Relaxed point defects in SiS2 (C2/c)

Each is one defect in a periodic cell, named by the atoms that it adds and removes. Nearby atoms may have rearranged, and its site needn't be the most stable one. Unless it was free, the lattice is the bulk crystal's, which may come from another functional.

One S vacancy (S31Si16, charge +2), loosely relaxed in r2SCAN+rVV10:
47
Lattice="9.5918 0 0.0008 0 9.5919 0 -2.3965 0 11.9522" pbc="T T T"
S 9.062 7.678 0.332
S 6.577 0.546 0.382
S 4.182 2.892 0.467
S 1.812 5.318 0.568
Si 7.139 8.193 1.043
Si 5.368 1.69 1.797
Si 0.57 6.517 1.829
Si 2.995 4.031 1.855
S 6.747 2.826 2.947
S 1.762 7.953 2.911
S 4.243 0.356 3.007
S 1.676 2.789 3.003
S -0.527 5.207 3.045
S 4.199 5.37 2.986
S 6.613 7.873 3.043
Si 5.421 4.041 4.113
Si 3.066 1.683 4.179
Si 7.871 6.516 4.174
Si 1.282 8.199 4.942
S 6.609 5.31 5.405
S 4.232 2.911 5.501
S 1.859 0.55 5.602
S -0.658 7.724 5.651
S 2.786 6.829 6.308
S 7.835 1.883 6.41
S 0.597 4.305 6.526
S 5.41 9.128 6.455
Si 4.132 8.009 7.722
Si 6.635 0.753 7.777
Si -0.648 3.08 7.793
Si 1.715 5.549 7.83
S 5.441 6.697 8.748
S 5.303 1.937 8.929
S 3.005 4.295 8.948
S 7.762 4.417 8.943
S 2.951 9.279 8.928
S 0.672 1.949 9.012
S -1.8 9.019 8.974
S 0.535 6.697 9.167
Si 6.62 3.083 10.132
Si 4.268 5.55 10.094
Si -0.653 0.76 10.164
Si 1.839 8.01 10.197
S 5.387 4.315 11.411
S -1.847 1.907 11.526
S 0.577 9.132 11.484
S 3.181 6.829 11.588

One S vacancy (S31Si16, charge -2), loosely relaxed in r2SCAN+rVV10:
47
Lattice="9.5918 0 0.0008 0 9.5919 0 -2.3965 0 11.9522" pbc="T T T"
S 8.905 7.605 0.295
S 4.246 2.931 0.573
S 1.821 5.316 0.598
S 6.78 0.656 0.66
Si 0.594 6.725 1.787
Si 5.497 1.799 1.946
Si 2.982 4.075 1.916
Si 7.922 8.766 1.871
S 6.377 7.532 2.701
S 1.636 8.24 2.77
S 6.766 3.143 2.999
S 1.753 2.814 3.081
S -0.412 5.416 3.138
S 4.052 5.457 3.115
S 4.425 0.526 3.226
Si -0.078 9.445 3.575
Si 7.764 6.72 4.08
Si 5.407 4.235 4.23
Si 3.103 1.764 4.42
S -0.887 8.17 5.235
S 6.623 5.479 5.449
S 4.331 3.078 5.629
S 2.026 0.642 5.681
S 7.831 1.765 6.409
S 2.939 6.622 6.396
S 0.6 4.178 6.496
S 5.424 8.948 6.502
Si 6.654 0.583 7.755
Si -0.597 2.93 7.77
Si 1.831 5.397 7.756
Si 4.143 7.769 7.752
S 3.022 4.079 8.926
S 5.462 6.556 8.906
S -1.757 8.873 8.947
S 5.335 1.742 8.96
S 0.707 1.762 8.974
S 7.793 4.232 8.954
S 0.517 6.555 8.96
S 2.989 9.057 8.981
Si 6.63 2.922 10.148
Si 4.185 5.384 10.125
Si 1.828 7.728 10.143
Si -0.6 0.584 10.154
S 5.399 4.15 11.41
S 0.617 8.946 11.437
S -1.781 1.754 11.516
S 2.996 6.535 11.49

One S vacancy (S31Si16, charge +1, atomic moments summing to 0.5 μB), loosely relaxed in r2SCAN+rVV10:
47
Lattice="9.5918 0 0.0008 0 9.5919 0 -2.3965 0 11.9522" pbc="T T T"
S 9.125 7.833 0.416
S 6.622 0.582 0.457
S 4.184 2.917 0.484
S 1.791 5.353 0.602
Si 7.207 8.274 1.367
Si 5.414 1.732 1.799
Si 0.566 6.62 1.837
Si 3.034 4.108 1.858
S 4.281 5.461 2.943
S 4.287 0.401 3.023
S 6.781 2.895 2.957
S 8.931 5.367 3.008
S 1.821 7.95 2.99
S 1.732 2.888 3.05
S 7.33 8.579 3.485
Si 5.478 4.14 4.104
Si 3.113 1.725 4.189
Si 7.96 6.727 4.298
Si 1.379 8.185 5.025
S 6.585 5.478 5.397
S 4.288 2.985 5.483
S 1.865 0.6 5.593
S -0.426 7.542 5.916
S 2.836 6.761 6.251
S 7.781 1.795 6.388
S 0.529 4.169 6.434
S 5.362 9.073 6.44
Si 1.649 5.456 7.706
Si 4.107 7.937 7.719
Si 6.576 0.683 7.762
Si -0.698 2.997 7.764
S 3.016 4.193 8.692
S 5.389 6.641 8.766
S 5.237 1.83 8.936
S 7.679 4.33 8.886
S 2.84 9.165 8.867
S 0.619 1.894 9.009
S 0.412 6.599 8.97
S 7.732 8.959 8.965
Si 4.116 5.46 10.004
Si 6.547 3.017 10.111
Si 1.731 7.827 10.093
Si -0.704 0.692 10.155
S 5.292 4.265 11.339
S 2.941 6.612 11.388
S 0.532 9.021 11.41
S -1.887 1.869 11.51

One S vacancy (S31Si16, charge -1, atomic moments summing to 0.4 μB), loosely relaxed in r2SCAN+rVV10:
47
Lattice="9.5918 0 0.0008 0 9.5919 0 -2.3965 0 11.9522" pbc="T T T"
S 8.97 7.718 0.394
S 4.349 2.965 0.515
S 1.858 5.379 0.517
S 6.919 0.686 0.778
Si 3.045 4.122 1.798
Si 0.604 6.647 1.79
Si 5.508 1.807 1.943
Si 8.032 8.821 2.024
S 1.707 2.893 2.885
S 6.434 7.691 2.888
S 1.768 8.009 2.887
S 4.135 5.448 3.049
S 4.299 0.513 3.094
S 6.747 3.035 3.138
S -0.501 5.333 3.055
Si 0.162 9.167 3.778
Si 7.787 6.643 4.137
Si 2.983 1.797 4.203
Si 5.356 4.185 4.26
S 1.673 0.66 5.331
S -0.734 7.976 5.379
S 6.587 5.428 5.484
S 4.135 3.016 5.568
S 7.762 1.8 6.416
S 2.964 6.607 6.403
S 0.586 4.199 6.496
S 5.38 8.989 6.503
Si 6.612 0.61 7.781
Si -0.625 2.957 7.763
Si 1.819 5.415 7.769
Si 4.156 7.758 7.765
S 0.697 1.764 8.919
S 5.478 6.568 8.93
S 5.311 1.776 8.993
S 3.002 4.104 8.957
S 7.79 4.265 8.955
S 0.51 6.587 8.962
S -1.786 8.892 8.951
S 2.988 9.069 8.955
Si -0.602 0.607 10.132
Si 4.182 5.409 10.143
Si 1.827 7.755 10.143
Si 6.631 2.957 10.154
S 5.413 4.19 11.428
S 0.62 8.987 11.425
S -1.752 1.795 11.502
S 3.013 6.591 11.504

One Si vacancy (S32Si15, charge -4), relaxed in r2SCAN+rVV10:
47
Lattice="9.5918 0 0.0008 0 9.5919 0 -2.3965 0 11.9522" pbc="T T T"
S 8.847 7.64 0.409
S 6.36 0.455 0.525
S 1.632 5.163 0.536
S 4.074 2.887 0.552
Si 0.676 6.729 1.828
Si 7.926 9.073 1.811
Si 5.359 1.761 1.888
Si 2.946 4.166 1.892
S -0.463 0.829 2.633
S 2.02 7.925 2.658
S 6.759 3.047 2.844
S 4.228 5.565 2.859
S -0.491 5.457 3.112
S 6.648 7.92 3.099
S 4.267 0.595 3.257
S 1.782 3.078 3.266
Si 5.483 4.29 4.023
Si 8.015 6.832 4.353
Si 3.095 1.902 4.51
S 6.641 5.458 5.347
S 4.436 3.232 5.533
S 2.075 0.877 5.889
S -0.647 7.773 5.856
S 7.91 1.656 6.353
S 2.843 6.693 6.354
S 0.518 4.198 6.475
S 5.395 8.906 6.456
Si 6.668 0.522 7.68
Si -0.614 2.888 7.735
Si 1.736 5.453 7.7
Si 4.087 7.773 7.717
S 5.31 1.737 8.8
S 2.958 4.105 8.824
S 7.738 4.196 8.884
S 5.403 6.54 8.862
S 0.651 1.769 9.032
S 0.466 6.548 9.001
S 7.783 8.836 8.95
S 2.953 9.045 8.995
Si 6.573 2.877 10.064
Si 4.115 5.369 10.071
Si -0.69 0.568 10.156
Si 1.777 7.728 10.165
S 5.314 4.097 11.322
S 0.518 8.915 11.443
S -1.94 1.7 11.484
S 2.966 6.505 11.48

One Si vacancy (S32Si15, charge -3, atomic moments summing to 0.6 μB), relaxed in r2SCAN+rVV10:
47
Lattice="9.5918 0 0.0008 0 9.5919 0 -2.3965 0 11.9522" pbc="T T T"
S 8.78 7.57 0.353
S 4.108 2.913 0.545
S 6.501 0.539 0.557
S 1.723 5.299 0.562
Si 0.569 6.711 1.803
Si 7.91 8.96 1.793
Si 5.374 1.785 1.897
Si 2.976 4.177 1.898
S -0.235 0.485 2.694
S 1.696 8.156 2.698
S 6.766 3.068 2.865
S 4.25 5.571 2.876
S -0.495 5.432 3.124
S 6.622 7.903 3.11
S 4.274 0.588 3.224
S 1.779 3.077 3.226
Si 5.49 4.298 4.075
Si 8.015 6.828 4.381
Si 3.084 1.889 4.486
S 6.65 5.462 5.388
S 4.412 3.214 5.531
S 2.039 0.837 5.813
S -0.62 7.794 5.833
S 7.876 1.671 6.355
S 2.861 6.667 6.357
S 0.526 4.189 6.469
S 5.393 8.909 6.459
Si 6.652 0.529 7.691
Si -0.626 2.895 7.726
Si 1.738 5.442 7.705
Si 4.093 7.764 7.717
S 5.299 1.735 8.826
S 2.949 4.098 8.844
S 7.735 4.207 8.878
S 5.407 6.538 8.87
S 0.65 1.763 9.001
S 0.458 6.552 8.985
S 7.777 8.846 8.96
S 2.952 9.044 8.979
Si -0.677 0.577 10.148
Si 6.565 2.897 10.06
Si 4.112 5.372 10.073
Si 1.778 7.725 10.143
S 5.318 4.108 11.33
S 0.548 8.938 11.429
S -1.903 1.743 11.473
S 2.958 6.517 11.476

One Si vacancy (S32Si15, charge -5, atomic moments summing to 0.3 μB), relaxed in r2SCAN+rVV10:
47
Lattice="9.5918 0 0.0008 0 9.5919 0 -2.3965 0 11.9522" pbc="T T T"
S 8.865 7.662 0.412
S 6.37 0.463 0.527
S 4.084 2.897 0.549
S 1.643 5.171 0.534
Si 0.678 6.73 1.83
Si 7.927 9.075 1.82
Si 5.363 1.766 1.884
Si 2.953 4.171 1.889
S -0.478 0.82 2.673
S 2.015 7.911 2.687
S 6.756 3.052 2.848
S 4.233 5.562 2.866
S -0.505 5.451 3.087
S 6.643 7.904 3.081
S 4.273 0.599 3.249
S 1.788 3.082 3.257
Si 5.484 4.29 4.034
Si 8.014 6.826 4.345
Si 3.096 1.902 4.507
S 6.643 5.457 5.352
S 4.433 3.229 5.537
S -0.631 7.776 5.817
S 2.062 0.863 5.85
S 7.881 1.678 6.374
S 2.86 6.666 6.38
S 0.521 4.191 6.515
S 5.386 8.907 6.499
Si 6.666 0.542 7.683
Si -0.638 2.881 7.735
Si 1.747 5.455 7.706
Si 4.08 7.75 7.72
S 5.297 1.727 8.821
S 2.941 4.095 8.847
S 7.744 4.206 8.894
S 5.409 6.542 8.878
S 7.77 8.837 8.947
S 0.652 1.775 9.019
S 0.461 6.542 8.999
S 2.964 9.042 8.995
Si 6.579 2.872 10.043
Si -0.697 0.579 10.121
Si 4.106 5.374 10.057
Si 1.786 7.717 10.136
S 5.314 4.098 11.321
S 0.53 8.929 11.415
S -1.923 1.712 11.47
S 2.964 6.509 11.475

One interstitial S atom (S33Si16, charge -2), loosely relaxed in r2SCAN+rVV10:
49
Lattice="9.5918 0 0.0008 0 9.5919 0 -2.3965 0 11.9522" pbc="T T T"
S 3.955 2.99 0.412
S 6.496 0.729 0.541
S 8.899 7.946 0.463
S 2.268 6.159 0.653
S 0.428 3.82 0.75
Si 2.52 4.142 1.593
Si 5.271 2.012 1.793
Si 0.627 6.889 1.782
Si 7.743 9.137 1.833
S 6.642 3.216 2.863
S 8.891 0.894 3.005
S 4.023 5.439 2.958
S -0.519 5.559 3.014
S 6.445 7.914 2.983
S 1.836 8.107 3.046
S 4.217 0.691 3.079
S 1.655 3.14 3.333
Si 5.32 4.329 4.118
Si 7.822 6.814 4.167
Si 0.52 9.229 4.221
Si 3.073 1.985 4.325
S 6.63 5.522 5.394
S 1.805 0.742 5.561
S 4.391 3.067 5.62
S -0.674 8.038 5.55
S 3.1 6.662 6.304
S 7.779 1.984 6.486
S 0.526 4.281 6.478
S 5.451 9.113 6.507
Si 1.9 5.456 7.624
Si 4.317 7.753 7.713
Si 6.676 0.72 7.857
Si -0.572 3.036 7.877
S 3.02 4.074 8.743
S -1.644 8.798 8.668
S 0.794 1.704 8.832
S 5.589 6.452 8.83
S 0.656 6.7 8.794
S 3.232 9.066 8.963
S 5.61 1.891 9.199
S -1.465 4.287 9.333
Si -0.478 0.419 9.947
Si 4.217 5.301 9.988
Si 2 7.736 10.049
Si 7.025 3.039 10.717
S 0.811 8.962 11.287
S 5.123 4.053 11.38
S 3.079 6.486 11.371
S -1.598 1.265 11.479

One interstitial S atom (S33Si16, charge -1, atomic moments summing to 0.7 μB), loosely relaxed in r2SCAN+rVV10:
49
Lattice="9.5918 0 0.0008 0 9.5919 0 -2.3965 0 11.9522" pbc="T T T"
S 4.109 2.957 0.433
S 0.811 3.852 0.5
S 8.977 7.94 0.508
S 6.564 0.695 0.563
S 2.185 6.1 0.624
Si 2.739 4.124 1.642
Si 5.369 1.959 1.839
Si 0.664 6.901 1.867
Si 7.785 9.098 1.866
S 6.699 3.21 2.908
S 4.061 5.449 2.947
S -0.444 5.491 3.02
S 6.499 7.839 2.981
S 4.325 0.647 3.144
S 8.893 0.848 3.079
S 1.9 8.105 3.086
S 1.725 3.036 3.214
Si 5.352 4.312 4.136
Si 7.868 6.741 4.17
Si 3.111 1.94 4.326
Si 0.554 9.194 4.273
S 6.633 5.508 5.415
S 1.822 0.744 5.593
S 4.356 3.103 5.623
S -0.621 7.946 5.567
S 7.821 1.902 6.402
S 3.041 6.679 6.356
S 0.576 4.266 6.466
S 5.398 9.092 6.478
Si 1.865 5.47 7.687
Si 4.236 7.809 7.746
Si 6.65 0.706 7.767
Si -0.597 3.027 7.789
S -1.689 8.845 8.7
S 3.009 4.107 8.823
S 5.526 6.557 8.886
S 0.593 6.665 8.889
S 0.701 1.811 8.967
S 5.478 1.919 9.011
S 3.111 9.121 8.972
S -1.663 4.324 9.073
Si -0.584 0.488 10.012
Si 4.185 5.377 10.041
Si 1.92 7.783 10.097
Si 6.841 3.033 10.386
S 0.693 9.002 11.348
S -1.916 1.313 11.433
S 5.254 4.156 11.398
S 3.051 6.562 11.433

One interstitial Si atom (S32Si17, charge +4), loosely relaxed in r2SCAN+rVV10:
49
Lattice="9.5918 0 0.0008 0 9.5919 0 -2.3965 0 11.9522" pbc="T T T"
S 9.046 7.85 0.413
S 6.602 0.651 0.51
S 4.166 2.981 0.603
S 1.83 5.423 0.576
Si 5.606 1.994 1.795
Si 0.664 6.761 1.817
Si 7.935 9.073 1.763
Si 3.073 4.317 1.907
S -0.493 0.828 2.93
S 4.385 5.662 2.948
S 2.026 7.989 2.929
S -0.528 5.477 3.047
S 6.572 7.973 2.987
S 6.83 3.245 3.052
S 1.783 3.221 3.213
S 4.721 0.822 3.557
Si 0.659 9.085 4.115
Si 7.87 6.817 4.191
Si 2.98 1.987 4.359
Si 6.055 2.215 4.688
Si 4.623 5.274 4.985
S 1.852 0.666 5.523
S -0.491 7.946 5.527
S 6.621 5.645 5.618
S 4.359 3.167 5.772
S 7.555 1.512 6.134
S 2.975 6.359 6.163
S 0.432 4.094 6.29
S 5.253 8.819 6.374
Si -0.762 2.951 7.629
Si 6.396 0.376 7.743
Si 1.664 5.16 7.685
Si 4.089 7.62 7.688
S 0.451 1.519 8.527
S 7.551 4.179 8.698
S 0.413 6.508 8.679
S 2.808 8.923 8.691
S 5.344 6.382 8.811
S 7.646 8.709 8.843
S 5.158 1.651 8.86
S 2.84 3.898 8.872
Si -0.766 0.483 9.982
Si 6.496 2.851 10.022
Si 1.696 7.632 9.983
Si 4.021 5.263 10.051
S 0.525 8.916 11.241
S -1.808 1.767 11.335
S 5.308 4.093 11.315
S 2.873 6.498 11.366

One interstitial Si atom (S32Si17, charge +3, atomic moments summing to 0.6 μB), loosely relaxed in r2SCAN+rVV10:
49
Lattice="9.5918 0 0.0008 0 9.5919 0 -2.3965 0 11.9522" pbc="T T T"
S 8.95 7.857 0.393
S 6.518 0.657 0.463
S 4.111 3.059 0.517
S 1.754 5.444 0.536
Si 7.832 9.088 1.739
Si 5.434 1.952 1.757
Si 0.52 6.707 1.788
Si 2.994 4.322 1.864
S -0.515 0.79 2.887
S 8.824 5.436 2.938
S 4.386 5.588 2.915
S 1.894 7.839 2.958
S 6.47 8.052 3.024
S 6.688 3.006 3.121
S 4.292 0.727 3.228
S 1.661 3.327 3.199
Si 0.571 9.031 4.106
Si 7.747 6.793 4.165
Si 2.843 1.981 4.251
Si 5.93 1.778 4.68
Si 4.618 5.133 4.942
S 1.746 0.662 5.473
S -0.583 7.884 5.503
S 6.574 5.607 5.609
S 4.248 3.036 5.686
S 3.083 6.363 6.167
S 7.7 1.671 6.297
S 0.522 4.12 6.354
S 5.391 8.928 6.379
Si -0.668 2.966 7.707
Si 1.775 5.21 7.691
Si 4.225 7.661 7.666
Si 6.568 0.476 7.772
S 2.907 8.954 8.647
S 0.612 1.646 8.727
S 0.522 6.557 8.689
S 5.475 6.445 8.823
S 5.278 1.689 8.918
S 2.982 3.97 8.874
S 7.724 4.234 8.86
S 7.778 8.773 8.889
Si 1.803 7.688 9.98
Si -0.651 0.538 10.051
Si 6.6 2.893 10.086
Si 4.143 5.326 10.061
S 0.629 8.924 11.284
S -1.763 1.755 11.421
S 5.376 4.135 11.356
S 2.976 6.557 11.366

S in place of one Si atom (S33Si15, charge +2), loosely relaxed in r2SCAN+rVV10:
48
Lattice="9.5918 0 0.0008 0 9.5919 0 -2.3965 0 11.9522" pbc="T T T"
S 4.189 2.994 0.412
S 6.544 0.539 0.531
S 1.728 5.359 0.529
S 8.918 7.726 0.484
Si 5.362 1.846 1.785
Si 3.037 4.171 1.779
Si 0.63 6.666 1.793
Si 7.855 9.032 1.791
S 6.711 3.022 2.947
S 4.209 5.52 2.946
S 4.21 0.532 3.01
S 8.969 0.716 3.044
S 1.72 3.022 3.003
S 1.906 7.782 3.045
S -0.541 5.325 3.111
S 6.514 7.863 3.109
Si 5.354 4.167 4.094
Si 3.036 1.85 4.224
S 7.85 6.66 4.155
Si 0.62 9.026 4.171
S 6.68 5.494 5.411
S 1.797 0.614 5.507
S 4.245 3.058 5.548
S -0.65 7.756 5.557
S 7.782 1.79 6.409
S 2.99 6.588 6.408
S 0.601 4.165 6.494
S 5.369 8.99 6.499
Si 6.6 0.618 7.781
Si -0.622 2.949 7.788
Si 1.823 5.396 7.775
Si 4.153 7.766 7.791
S 3 4.075 8.941
S 7.771 4.272 8.938
S 0.493 6.583 8.929
S 5.477 6.567 8.941
S 7.795 8.882 8.929
S 0.692 1.772 8.962
S 5.281 1.787 8.957
S 2.974 9.079 8.964
Si -0.632 0.6 10.132
Si 6.603 2.957 10.129
Si 4.16 5.392 10.128
Si 1.8 7.753 10.127
S 5.386 4.177 11.424
S 0.573 8.958 11.427
S -1.815 1.776 11.497
S 2.975 6.569 11.492

S in place of one Si atom (S33Si15, charge +1, atomic moments summing to 0.6 μB), loosely relaxed in r2SCAN+rVV10:
48
Lattice="9.5918 0 0.0008 0 9.5919 0 -2.3965 0 11.9522" pbc="T T T"
S 9.002 7.818 0.379
S 6.593 0.678 0.538
S 4.294 3.09 0.488
S 1.855 5.404 0.498
Si 0.702 6.731 1.694
Si 7.908 9.086 1.717
Si 3.095 4.234 1.844
Si 5.441 1.935 1.882
S 1.738 3.021 2.95
S 1.982 7.897 2.896
S 4.257 0.564 2.996
S -0.568 0.784 2.951
S -0.447 5.423 2.974
S 6.633 7.879 2.989
S 4.177 5.509 3.14
S 6.695 3.075 3.164
S 7.984 6.742 4.078
Si 0.675 9.079 4.056
Si 3.02 1.838 4.187
Si 5.279 4.146 4.375
S 1.795 0.611 5.445
S -0.508 7.85 5.413
S 4.089 2.923 5.649
S 6.327 5.28 5.797
S 7.733 1.724 6.414
S 2.9 6.547 6.406
S 0.527 4.154 6.487
S 5.354 8.929 6.484
Si 4.12 7.702 7.749
Si 6.556 0.565 7.788
Si -0.675 2.905 7.765
Si 1.754 5.36 7.785
S 0.657 1.703 8.901
S 5.44 6.473 8.881
S 2.977 9.035 8.936
S 5.256 1.764 8.967
S 2.918 4.047 8.983
S 7.77 4.227 8.96
S 0.457 6.569 8.956
S 7.731 8.84 8.97
Si -0.652 0.567 10.116
Si 6.588 2.924 10.137
Si 4.131 5.354 10.129
Si 1.794 7.734 10.118
S 5.38 4.163 11.424
S 0.595 8.969 11.41
S -1.797 1.766 11.491
S 2.999 6.584 11.487

Si in place of one S atom (S31Si17, charge -2), loosely relaxed in r2SCAN+rVV10:
48
Lattice="9.5918 0 0.0008 0 9.5919 0 -2.3965 0 11.9522" pbc="T T T"
S 6.471 0.653 0.539
S 4.105 3.06 0.462
S 1.735 5.506 0.533
S 8.928 7.885 0.458
Si 5.26 1.876 1.841
Si 2.933 4.257 1.818
Si 0.512 6.718 1.832
Si 7.73 9.049 1.82
S 8.896 5.371 2.937
S 8.879 0.733 3.029
S 1.649 3.118 3.027
S 6.609 3.071 2.954
S 4.132 5.565 2.984
S 6.411 7.858 2.98
S 4.101 0.62 3.072
S 1.772 7.863 3.073
Si 7.72 6.657 4.147
Si 5.323 4.253 4.158
Si 2.919 1.946 4.314
Si 0.453 9.048 4.315
S 6.551 5.434 5.433
S 4.235 3.116 5.559
S -0.735 7.743 5.551
Si 1.784 0.607 5.822
S 7.804 1.749 6.312
S 0.737 4.152 6.396
S 3.026 6.593 6.47
S 5.424 8.961 6.546
Si 0.288 2.052 6.955
Si 6.715 0.613 7.761
Si 1.903 5.295 7.767
Si 4.18 7.782 7.841
S 7.69 4.277 8.829
S -1.554 8.894 8.807
S 3.189 4.05 8.905
S 5.405 1.63 9.049
S 0.57 6.38 9.032
S 5.527 6.653 9.018
S 2.905 9.059 8.972
S 0.697 1.991 9.075
Si 6.725 3.053 10.041
Si -0.563 0.643 10.114
Si 1.818 7.685 10.148
Si 4.268 5.376 10.168
S 0.587 8.924 11.415
S -1.769 1.757 11.475
S 5.377 4.096 11.454
S 3.037 6.545 11.508

Si in place of one S atom (S31Si17, charge -1, atomic moments summing to 0.4 μB), relaxed in r2SCAN+rVV10:
48
Lattice="9.5918 0 0.0008 0 9.5919 0 -2.3965 0 11.9522" pbc="T T T"
S 6.501 0.627 0.55
S 4.117 3.013 0.482
S 1.759 5.461 0.549
S 8.965 7.856 0.463
Si 2.966 4.227 1.835
Si 0.535 6.678 1.84
Si 7.755 9.01 1.819
Si 5.296 1.849 1.855
S 8.903 0.698 3.045
S 6.645 3.044 2.967
S 8.923 5.335 2.952
S 4.165 5.538 2.993
S 6.438 7.829 2.988
S 4.143 0.589 3.113
S 1.688 3.095 3.08
S 1.799 7.827 3.095
Si 5.366 4.237 4.169
Si 7.735 6.617 4.153
Si 3.025 1.967 4.322
Si 0.422 8.954 4.3
S 6.573 5.415 5.455
S 4.293 3.108 5.603
S -0.727 7.696 5.581
Si 1.581 0.796 5.737
S 7.788 1.766 6.319
S 0.711 4.173 6.393
S 3.012 6.608 6.42
S 5.403 8.996 6.506
Si 0.17 2.182 7.099
Si 6.669 0.631 7.769
Si 1.888 5.341 7.753
Si 4.183 7.783 7.792
S 7.713 4.23 8.826
S -1.574 8.924 8.795
S 3.172 4.083 8.872
S 2.868 9.081 8.858
S 0.538 6.409 9.004
S 5.533 6.663 8.97
S 5.364 1.645 9.054
S 0.734 1.974 9.138
Si -0.601 0.647 10.144
Si 6.694 3.055 10.051
Si 4.261 5.408 10.133
Si 1.799 7.721 10.097
S 5.358 4.135 11.436
S 0.584 8.93 11.404
S -1.816 1.757 11.49
S 3.042 6.609 11.455
